Relaxed structures from a DFT study of the aqueous cleavage of the Si-N bond of Si(NHSiH3)3-NH2 (a cluster model of silicon nitride) by water (helped by H2PO4⁻); 3 further explicit waters

They can include metastable forms and fragments. Learned potentials proposed many of the starting structures.

The reactants' complex (24 H, 4 N, 8 O, 1 P and 4 Si atoms, charge -1, singlet), relaxed in B3LYP-D4 in a continuum of water:
41
pbc="F F F"
Si 0.26 1.023 2.589
N -0.366 0.753 0.995
Si -1.475 -0.457 0.543
N -1.038 -2.076 0.827
Si -1.682 -3.244 1.926
N -3 -0.122 1.217
Si -3.576 1.432 1.739
N -1.546 -0.266 -1.266
O 3.463 -0.144 0.317
O 0.585 2.089 -3.061
P 1.55 1.067 -2.479
O 2.906 1.037 -3.172
O 0.928 -0.339 -2.372
O 1.784 1.581 -0.944
O 1.654 -2.085 -0.513
O 4.998 -0.071 -1.98
O -1.814 2.464 -2.003
H 1.673 0.585 2.712
H -0.571 0.24 3.535
H 0.199 2.461 2.956
H 0.213 1.155 0.245
H -0.125 -2.317 0.412
H -3.162 -3.139 1.948
H -1.197 -3.071 3.323
H -1.282 -4.597 1.468
H -3.696 -0.869 1.225
H -5.008 1.277 2.09
H -3.438 2.457 0.674
H -2.834 1.923 2.927
H -2.189 -0.934 -1.705
H -0.591 -0.38 -1.728
H 4.125 -0.16 -0.415
H 2.893 -0.928 0.14
H -1.847 0.698 -1.535
H 1.415 -1.465 -1.263
H 2.043 -2.865 -0.934
H 4.23 0.363 -2.457
H 5.707 0.588 -1.983
H 2.411 0.994 -0.438
H -0.888 2.374 -2.378
H -1.711 2.968 -1.183

The products' complex (24 H, 4 N, 8 O, 1 P and 4 Si atoms, charge -1, singlet), relaxed in B3LYP-D4 in a continuum of water:
41
pbc="F F F"
Si 1.587 1.791 2.241
N -0.12 1.435 2.155
Si -0.724 -0.192 2.036
N 0.395 -0.981 1.006
Si 1.054 -2.56 1.185
N -0.826 -1.024 3.532
Si -2.124 -2.003 4.121
N 0.799 2.076 -4.526
O -2 -2.143 -1.699
O 0.288 0.612 -1.486
P -1.03 1.4 -1.508
O -2.209 0.528 -1.068
O -0.871 2.584 -0.401
O -1.274 2.131 -2.817
O -2.265 -0.168 1.474
O 0.619 -1.717 -2.756
O 2.582 1.612 -2.36
H 1.728 3.178 2.751
H 2.212 1.7 0.902
H 2.316 0.872 3.153
H -0.704 2.068 2.708
H 0.517 -0.53 0.088
H 1.872 -2.853 -0.021
H 0.019 -3.622 1.311
H 1.925 -2.668 2.385
H -0.628 2.229 0.492
H -3.318 -1.211 4.519
H -1.635 -2.736 5.316
H -2.567 -2.982 3.096
H -0.066 2.116 -3.898
H -0.031 -0.924 4.164
H 1.623 1.92 -3.906
H -2.108 -1.189 -1.465
H -1.101 -2.17 -2.088
H 3.202 0.869 -2.41
H -2.332 0.092 0.507
H 1.3 -2.187 -2.253
H 0.717 1.301 -5.192
H 0.517 -0.839 -2.293
H 1.751 1.232 -1.953
H 0.91 2.952 -5.045

An intermediate (24 H, 4 N, 8 O, 1 P and 4 Si atoms, charge -1, singlet), relaxed in B3LYP-D4 in a continuum of water:
41
pbc="F F F"
Si -2.609 1.471 1.168
N -1.227 0.645 0.577
Si -0.875 -0.544 -0.629
N -0.646 -0.009 -2.293
Si 0.537 -0.706 -3.36
N -0.938 -2.243 -0.271
Si 0.347 -3.196 0.371
N -2.906 -0.676 -1.059
O 0.606 2.601 -1.906
O 1.534 1.158 1.381
P 2.073 0.254 0.278
O 2.642 1.176 -0.903
O 0.889 -0.565 -0.343
O 3.195 -0.662 0.675
O 0.672 -0.062 3.637
O 3.185 -1.408 3.327
O 0.487 3.565 0.706
H -3.671 0.537 1.639
H -3.259 2.336 0.143
H -2.193 2.324 2.307
H -0.369 0.958 1.042
H -1.496 0.239 -2.8
H 1.841 -0.005 -3.322
H 0 -0.591 -4.742
H 0.79 -2.141 -3.077
H -1.822 -2.739 -0.363
H -0.227 -4.551 0.612
H 1.505 -3.373 -0.541
H 0.864 -2.705 1.673
H -3.48 -0.986 -0.268
H -3.047 -1.372 -1.798
H 0.388 3 -1.032
H 0.031 1.806 -2.003
H 1.945 1.756 -1.327
H -3.33 0.188 -1.411
H -0.034 -0.661 3.351
H 0.95 0.405 2.806
H 3.238 -1.17 2.37
H 2.319 -1.033 3.59
H 0.926 2.727 1.005
H 1.166 4.251 0.787

An intermediate (24 H, 4 N, 8 O, 1 P and 4 Si atoms, charge -1, singlet), relaxed in B3LYP-D4 in a continuum of water:
41
pbc="F F F"
Si 0.755 -1.844 -2.609
N 1.051 -0.992 -1.118
Si 0.234 -1.387 0.404
N -0.871 -2.618 -0.297
Si -2.584 -2.584 -0.32
N 0.967 -2.443 1.572
Si 0.397 -4.019 1.985
N 1.437 0.142 1.227
O -1.084 -0.414 0.828
O -1.939 1.46 -0.862
P -0.675 2.402 -1.135
O 0.297 1.533 -2.064
O 0.028 2.674 0.181
O -1.132 3.579 -1.937
O -0.945 1.756 2.509
O 0.638 5.724 -1.833
O 2.021 4.489 0.33
H -0.597 -1.563 -3.143
H 1.753 -1.326 -3.584
H 0.939 -3.316 -2.53
H 2.014 -0.659 -1.041
H -0.464 -3.457 -0.706
H -3.214 -2.549 1.028
H -3.054 -3.831 -0.987
H -3.154 -1.441 -1.086
H 1.745 -2.112 2.139
H -1.01 -4.051 2.462
H 0.512 -5.013 0.884
H 1.257 -4.499 3.102
H 1.201 1.055 0.817
H 1.304 0.238 2.237
H -1.713 0.688 -0.267
H -1.005 0.252 1.55
H 0.561 0.652 -1.665
H 2.439 -0.01 1.082
H -1.845 2.073 2.677
H -0.65 2.227 1.687
H 1.197 5.423 -1.086
H -0.021 4.996 -1.92
H 1.301 3.806 0.316
H 1.907 4.956 1.171

An intermediate (24 H, 4 N, 8 O, 1 P and 4 Si atoms, charge -1, singlet), relaxed in B3LYP-D4 in a continuum of water:
41
pbc="F F F"
Si 1.684 -1.531 2.68
N 0.759 -0.477 1.652
Si -0.807 -0.606 0.876
N -0.794 -1.03 -0.81
Si -2.085 -1.652 -1.765
N -2.31 -0.332 1.682
Si -3.358 1.042 1.569
N -0.936 -2.553 1.364
O 0.115 0.613 -3.901
O 0.745 1.72 -1.472
P 2.243 1.66 -1.085
O 3.158 1.901 -2.268
O 2.531 0.102 -0.672
O 2.533 2.522 0.135
O 2.89 0.405 -4.462
O 0.587 2.987 1.872
O -0.762 1.235 0.445
H 2.028 -2.78 1.955
H 0.957 -1.927 3.917
H 2.921 -0.811 3.058
H 1.007 0.495 1.848
H -0.133 -0.475 -1.359
H -2.868 -2.599 -0.93
H -1.554 -2.374 -2.948
H -3.029 -0.614 -2.265
H -2.703 -1.097 2.229
H -4.6 0.678 2.302
H -3.729 1.377 0.172
H -2.805 2.268 2.2
H -1.783 -2.954 0.949
H -1.002 -2.76 2.367
H 0.281 1.031 -3.021
H 1.024 0.446 -4.229
H -0.161 -3.108 0.987
H 1.978 -0.191 0.087
H 3.028 0.938 -3.627
H 3.26 -0.468 -4.266
H 0.898 2.745 2.757
H 1.368 2.837 1.257
H -0.177 1.46 -0.409
H -0.401 1.877 1.127
